Relaxed structures: P4/nmm LaOCl(001) on Pm-3m KZnF3(100)

1 cell of LaOCl(001) on 1 of KZnF3(100), with [010] along [010]; the film is strained by −1.6% and −1.6% in the plane and +2.0% along its normal. The learned potential PET-MAD placed the film on the substrate, for up to three pairs of terminations. DFT then relaxed up to 6 Å on each side of the interface, with the rest of the substrate held and the rest of the film rigid, and the same atoms of each slab alone.

The interface (6 Cl, 15 F, 5 K, 6 La, 6 O and 5 Zn atoms), relaxed in r2SCAN+rVV10:
43
Lattice="4.0344 0 0 0 4.0344 0 0 0 53.76" pbc="T T F"
F 2.012 2.016 6.922
K 4.032 4.032 7.091
Zn 2.014 2.017 8.915
F 2.014 0 8.959
F 4.032 2.014 8.959
F 2.016 2.016 10.945
K 4.033 4.03 10.981
F 2.017 0 12.961
F 0 2.017 12.961
Zn 2.017 2.017 12.961
K 0 0 14.978
F 2.017 2.017 14.978
F 2.017 0 16.995
F 0 2.017 16.995
Zn 2.017 2.017 16.995
K 0 0 19.012
F 2.017 2.017 19.012
F 2.018 0.003 21.028
F 0.001 2.02 21.028
Zn 2.018 2.02 21.021
F 2.021 2.023 23.034
K 0.003 0.008 23.086
Zn 2.022 2.024 25.021
F 2.021 0.007 25.074
F 0.005 2.024 25.073
Cl 2.025 2.032 27.542
La 0.007 0.016 28.841
O 2.026 0.016 30.087
O 0.009 2.034 30.087
La 2.026 2.034 31.331
Cl 0.009 0.017 32.676
Cl 2.026 2.034 34.519
La 0.009 0.016 35.868
O 2.026 0.018 37.108
O 0.009 2.033 37.11
La 2.026 2.034 38.352
Cl 0.009 0.017 39.701
Cl 2.026 2.034 41.544
La 0.012 0.017 42.91
O 2.032 0.017 44.148
O 0.015 2.034 44.15
La 2.028 2.034 45.392
Cl 0.011 0.018 46.828

The strained slab of P4/nmm LaOCl(001) alone (6 Cl, 6 La and 6 O atoms), relaxed in r2SCAN+rVV10:
18
Lattice="4.0344 0 0 0 4.0344 0 0 0 33.6" pbc="T T F"
Cl 2.027 2.037 7.106
La 0.01 0.02 8.529
O 2.027 0.02 9.771
O 0.01 2.037 9.771
La 2.027 2.037 11.014
Cl 0.009 0.02 12.368
Cl 2.026 2.036 14.21
La 0.009 0.019 15.559
O 2.026 0.02 16.799
O 0.009 2.036 16.801
La 2.026 2.037 18.043
Cl 0.009 0.02 19.393
Cl 2.026 2.036 21.235
La 0.012 0.02 22.601
O 2.032 0.019 23.84
O 0.015 2.037 23.841
La 2.029 2.036 25.083
Cl 0.011 0.02 26.519

The interface (6 Cl, 15 F, 5 K, 6 La, 6 O and 5 Zn atoms), relaxed in r2SCAN+rVV10:
43
Lattice="4.0344 0 0 0 4.0344 0 0 0 53.76" pbc="T T F"
Zn 2.01 2.018 6.818
F 4.028 2.02 6.752
F 2.008 4.033 6.75
K 4.029 4.034 8.737
F 2.013 2.017 8.805
F 2.013 0.002 10.816
Zn 2.013 2.019 10.819
F 4.03 2.017 10.815
K 0 0 12.83
F 2.017 2.017 12.83
F 2.017 0 14.847
F 0 2.017 14.847
Zn 2.017 2.017 14.847
K 0 0 16.864
F 2.017 2.017 16.864
F 2.017 0 18.881
F 0 2.017 18.881
Zn 2.017 2.017 18.881
F 2.021 2.014 20.893
K 0.006 4.034 20.85
F 0.007 2.014 22.862
Zn 2.023 2.015 22.933
F 2.021 4.031 22.862
K 0.002 0.003 24.668
F 2.029 2.009 24.933
Cl 0.015 3.985 27.673
La 2.033 1.966 29.01
O 0.019 1.969 30.256
O 2.037 3.986 30.257
La 0.018 3.985 31.497
Cl 2.035 1.968 32.859
Cl 0.018 3.985 34.701
La 2.035 1.968 36.05
O 0.018 1.969 37.29
O 2.035 3.984 37.292
La 0.018 3.986 38.534
Cl 2.035 1.968 39.884
Cl 0.018 3.985 41.726
La 2.038 1.968 43.092
O 0.023 1.968 44.331
O 2.041 3.985 44.332
La 0.02 3.985 45.574
Cl 2.037 1.969 47.01
